Relaxed structures: P63/mmc AuSn(10-11) on Fm-3m NaBr(100)

3 cells of AuSn(10-11) on 5 of NaBr(100), with [01-1-1] along [01-3]; the film is strained by +1.3% and −2.1% in the plane and +0.8% along its normal. The learned potential PET-MAD placed the film on the substrate, for up to three pairs of terminations. DFT then relaxed up to 6 Å on each side of the interface, with the rest of the substrate held and the rest of the film rigid, and the same atoms of each slab alone.

The interface (24 Au, 35 Br, 35 Na and 24 Sn atoms), relaxed in r2SCAN+rVV10:
118
Lattice="4.165 8.3299 0 -8.3299 4.165 0 0 0 44.8" pbc="T T F"
Br -2.081 2.077 6.816
Br -6.246 6.242 6.816
Br -2.081 6.242 6.816
Br 2.084 6.242 6.816
Br -2.081 10.407 6.816
Na -4.162 4.162 6.945
Na 0.003 4.162 6.945
Na -4.162 8.327 6.945
Na 0.003 8.327 6.945
Na -4.162 12.492 6.945
Na -2.074 2.085 9.806
Br -4.165 4.162 9.844
Br 0 4.162 9.844
Na -6.239 6.25 9.806
Na -2.074 6.25 9.806
Na 2.091 6.25 9.806
Br -4.165 8.327 9.844
Br 0 8.327 9.844
Na -2.074 10.415 9.806
Br -4.165 12.492 9.844
Na 0 0 12.776
Br -2.083 2.083 12.776
Na -4.165 4.165 12.776
Na 0 4.165 12.776
Br -6.247 6.247 12.776
Br -2.083 6.247 12.776
Br 2.083 6.247 12.776
Na -4.165 8.33 12.776
Na 0 8.33 12.776
Br -2.083 10.412 12.776
Br 0 0 15.722
Na -2.083 2.083 15.722
Br -4.165 4.165 15.722
Br 0 4.165 15.722
Na -6.247 6.247 15.722
Na -2.083 6.247 15.722
Na 2.083 6.247 15.722
Br -4.165 8.33 15.722
Br 0 8.33 15.722
Na -2.083 10.412 15.722
Na 0 0 18.667
Br -2.083 2.083 18.667
Na -4.165 4.165 18.667
Na 0 4.165 18.667
Br -6.247 6.247 18.667
Br -2.083 6.247 18.667
Br 2.083 6.247 18.667
Na -4.165 8.33 18.667
Na 0 8.33 18.667
Br -2.083 10.412 18.667
Na -2.086 10.412 21.539
Na -2.08 2.082 21.643
Br -4.163 4.164 21.644
Br -0.003 4.161 21.625
Na -6.258 6.236 21.574
Na -2.074 6.242 21.617
Na 2.091 6.234 21.6
Br -4.16 8.304 21.618
Br 0.001 8.329 21.616
Br 4.161 8.323 21.61
Br -2.126 10.365 24.445
Br -6.279 6.162 24.508
Br 2.122 6.196 24.502
Br -2.078 2.093 24.604
Na -4.154 4.126 24.638
Na 0 4.184 24.589
Br -2.082 6.271 24.601
Na -4.21 8.295 24.594
Na 0.075 8.341 24.557
Na 4.1 8.307 24.593
Au 0.977 2.423 27.23
Au -0.495 6.628 27.164
Au -1.789 10.798 27.172
Sn 1.845 7.359 28.149
Sn -5.03 7.405 28.243
Sn -3.657 3.21 28.25
Au -1.356 1.625 28.502
Au -4.147 10.013 28.494
Sn -0.376 4.303 28.594
Au -2.753 5.821 28.574
Sn -7.314 4.274 28.681
Sn -1.788 8.489 28.664
Au -4.978 5.12 30.049
Au 1.959 5.126 30.017
Au 0.593 9.248 30.025
Sn -1.256 1.7 31.411
Sn -2.64 5.882 31.44
Sn -4.044 10.042 31.405
Au -0.263 4.342 31.476
Au -7.182 4.361 31.538
Au -1.635 8.549 31.535
Sn -4.727 2.868 31.766
Sn 0.797 7.024 31.789
Sn -6.134 7.051 31.78
Au -2.375 3.648 33.169
Au -3.763 7.813 33.169
Au 3.178 7.813 33.169
Sn -6.998 4.411 34.583
Sn -0.056 4.411 34.583
Sn -1.445 8.576 34.583
Au -4.584 2.906 34.75
Au -5.972 7.071 34.75
Au 0.97 7.071 34.75
Sn -2.186 1.395 34.918
Sn -3.575 5.56 34.918
Sn -4.963 9.725 34.918
Au 0.13 2.158 36.35
Au -1.258 6.323 36.35
Au -2.646 10.488 36.35
Au -2.296 1.334 37.739
Sn -4.484 2.917 37.695
Au -3.684 5.499 37.739
Sn -5.872 7.082 37.695
Sn 1.069 7.081 37.695
Au -5.072 9.664 37.739
Sn -1.22 4.019 38.058
Sn -2.609 8.184 38.058
Sn -3.997 12.349 38.058

The strained slab of P63/mmc AuSn(10-11) alone (24 Au and 24 Sn atoms), relaxed in r2SCAN+rVV10:
48
Lattice="4.165 8.3299 0 -8.3299 4.165 0 0 0 24" pbc="T T F"
Au 0.95 2.44 6.628
Au -0.438 6.605 6.628
Au -1.827 10.77 6.629
Sn -3.619 3.231 7.384
Sn -5.007 7.396 7.384
Sn 1.935 7.396 7.384
Au -1.394 1.658 7.862
Au -2.782 5.823 7.862
Au -4.171 9.988 7.862
Sn -7.384 4.29 8.024
Sn -0.442 4.29 8.024
Sn -1.83 8.454 8.024
Au -5.008 5.082 9.303
Au 1.934 5.082 9.303
Au 0.545 9.247 9.303
Sn -1.271 1.701 10.728
Sn -2.659 5.866 10.728
Sn -4.047 10.031 10.728
Au -7.173 4.36 10.912
Au -0.231 4.36 10.912
Au -1.62 8.525 10.912
Sn -4.738 2.858 11.058
Sn -6.127 7.023 11.058
Sn 0.815 7.023 11.058
Au -2.417 3.634 12.478
Au -3.805 7.8 12.478
Au 3.137 7.799 12.478
Sn -7.04 4.398 13.892
Sn -0.098 4.398 13.892
Sn -1.486 8.563 13.892
Au -4.625 2.893 14.059
Au -6.014 7.058 14.059
Au 0.928 7.058 14.059
Sn -2.228 1.382 14.227
Sn -3.616 5.547 14.227
Sn -5.005 9.712 14.227
Au 0.089 2.144 15.659
Au -1.3 6.309 15.659
Au -2.688 10.474 15.659
Au -2.337 1.32 17.048
Sn -4.526 2.903 17.004
Au -3.726 5.485 17.048
Sn -5.914 7.068 17.004
Sn 1.027 7.068 17.004
Au -5.114 9.65 17.048
Sn -1.262 4.005 17.367
Sn -2.65 8.17 17.367
Sn -4.039 12.335 17.367

The interface (24 Au, 35 Br, 35 Na and 24 Sn atoms), relaxed in r2SCAN+rVV10:
118
Lattice="4.165 8.3299 0 -8.3299 4.165 0 0 0 44.8" pbc="T T F"
Br -2.081 2.077 6.626
Br -6.246 6.242 6.626
Br -2.081 6.242 6.626
Br 2.084 6.242 6.626
Br -2.081 10.407 6.626
Na -4.162 4.162 6.755
Na 0.003 4.162 6.755
Na -4.162 8.327 6.755
Na 0.003 8.327 6.755
Na -4.162 12.492 6.755
Na -2.074 2.085 9.617
Na -6.239 6.25 9.617
Na -2.074 6.25 9.617
Na 2.091 6.25 9.617
Na -2.074 10.415 9.617
Br -4.165 4.162 9.654
Br 0 4.162 9.654
Br -4.165 8.327 9.654
Br 0 8.327 9.654
Br -4.165 12.492 9.654
Na 0 0 12.587
Br -2.083 2.083 12.587
Na -4.165 4.165 12.587
Na 0 4.165 12.587
Br -6.247 6.247 12.587
Br -2.083 6.247 12.587
Br 2.083 6.247 12.587
Na -4.165 8.33 12.587
Na 0 8.33 12.587
Br -2.083 10.412 12.587
Br 0 0 15.532
Na -2.083 2.083 15.532
Br -4.165 4.165 15.532
Br 0 4.165 15.532
Na -6.247 6.247 15.532
Na -2.083 6.247 15.532
Na 2.083 6.247 15.532
Br -4.165 8.33 15.532
Br 0 8.33 15.532
Na -2.083 10.412 15.532
Na 0 0 18.477
Br -2.083 2.083 18.477
Na -4.165 4.165 18.477
Na 0 4.165 18.477
Br -6.247 6.247 18.477
Br -2.083 6.247 18.477
Br 2.083 6.247 18.477
Na -4.165 8.33 18.477
Na 0 8.33 18.477
Br -2.083 10.412 18.477
Na -2.075 2.074 21.421
Br -4.182 4.165 21.385
Br -0.001 4.151 21.436
Na -2.073 6.238 21.398
Na 2.07 6.242 21.421
Br -4.175 8.319 21.41
Br -0.003 8.337 21.397
Na -2.091 10.403 21.424
Na -6.271 6.244 21.454
Br -4.162 12.48 21.463
Na -4.173 4.165 24.236
Br -2.087 6.247 24.302
Br 2.044 6.226 24.347
Na -4.143 8.311 24.296
Na -0.015 8.299 24.305
Br -2.104 2.085 24.359
Na -0.037 4.143 24.436
Br -2.044 10.393 24.409
Br -6.264 6.237 24.484
Na -4.176 12.45 24.459
Sn -3.638 4.782 27.482
Sn 1.751 8.751 27.467
Sn -5.096 8.934 27.493
Au -1.146 3.494 27.828
Au -2.612 7.615 27.845
Au -4.056 11.764 27.806
Sn -7.368 5.982 27.871
Sn -0.387 6.08 27.858
Sn -1.854 10.203 27.866
Au -3.557 2.398 29.053
Au -4.979 6.569 29.139
Au 2.007 6.515 29.262
Sn -1.299 3.135 30.604
Sn -2.68 7.322 30.622
Sn -4.009 11.491 30.621
Au -0.265 5.824 30.742
Au -7.174 5.813 30.769
Au -1.583 10.001 30.779
Sn -4.693 4.321 30.894
Sn 0.838 8.515 30.919
Sn -6.126 8.459 30.977
Au -1.005 0.923 32.375
Au -2.394 5.088 32.375
Au -3.782 9.253 32.375
Sn -6.992 5.865 33.724
Sn -0.051 5.865 33.724
Sn -1.439 10.03 33.724
Au -4.587 4.357 33.944
Au -5.976 8.522 33.944
Au 0.966 8.522 33.944
Sn -2.201 2.838 34.121
Sn -3.589 7.003 34.121
Sn 3.352 7.003 34.121
Au -6.812 3.611 35.486
Au 0.13 3.611 35.486
Au -1.259 7.776 35.486
Sn -4.413 4.397 36.793
Sn -5.801 8.562 36.793
Sn 1.141 8.562 36.793
Au -2.055 2.871 37.048
Au -3.444 7.036 37.048
Au 3.498 7.036 37.048
Sn 0.191 1.311 37.355
Sn -1.197 5.476 37.355
Sn -2.585 9.641 37.355
Au -5.804 6.245 38.246
Au 1.137 6.245 38.246
Au -0.251 10.41 38.246

The strained slab of P63/mmc AuSn(10-11) alone (24 Au and 24 Sn atoms), relaxed in r2SCAN+rVV10:
48
Lattice="4.165 8.3299 0 -8.3299 4.165 0 0 0 24" pbc="T T F"
Sn -3.594 4.583 6.548
Sn -4.984 8.749 6.548
Sn 1.958 8.748 6.548
Au -1.132 3.066 6.998
Sn -7.3 5.638 7.018
Sn -0.356 5.639 7.014
Au -2.519 7.231 6.998
Sn -1.746 9.803 7.016
Au -3.909 11.395 6.998
Au -3.587 2.284 8.248
Au -4.975 6.45 8.247
Au 1.967 6.451 8.25
Sn -1.302 3.065 9.768
Sn -2.691 7.23 9.768
Sn -4.078 11.396 9.768
Au -7.173 5.722 9.908
Au -0.234 5.721 9.905
Au -1.621 9.887 9.906
Sn -4.72 4.223 10.04
Sn -6.108 8.388 10.041
Sn 0.833 8.388 10.041
Au -1.034 0.853 11.51
Au -2.422 5.018 11.51
Au -3.811 9.183 11.51
Sn -7.021 5.796 12.859
Sn -0.079 5.796 12.859
Sn -1.468 9.961 12.859
Au -4.616 4.287 13.078
Au -6.004 8.453 13.078
Au 0.938 8.453 13.078
Sn -2.229 2.769 13.255
Sn -3.618 6.934 13.255
Sn 3.324 6.934 13.255
Au -6.84 3.541 14.621
Au 0.101 3.541 14.621
Au -1.287 7.706 14.621
Sn -4.441 4.327 15.928
Sn -5.83 8.492 15.928
Sn 1.112 8.492 15.928
Au -2.084 2.801 16.183
Au -3.472 6.966 16.183
Au 3.47 6.966 16.183
Sn 0.163 1.241 16.489
Sn -1.225 5.406 16.489
Sn -2.614 9.571 16.489
Au -5.833 6.175 17.381
Au 1.109 6.175 17.381
Au -0.28 10.34 17.381
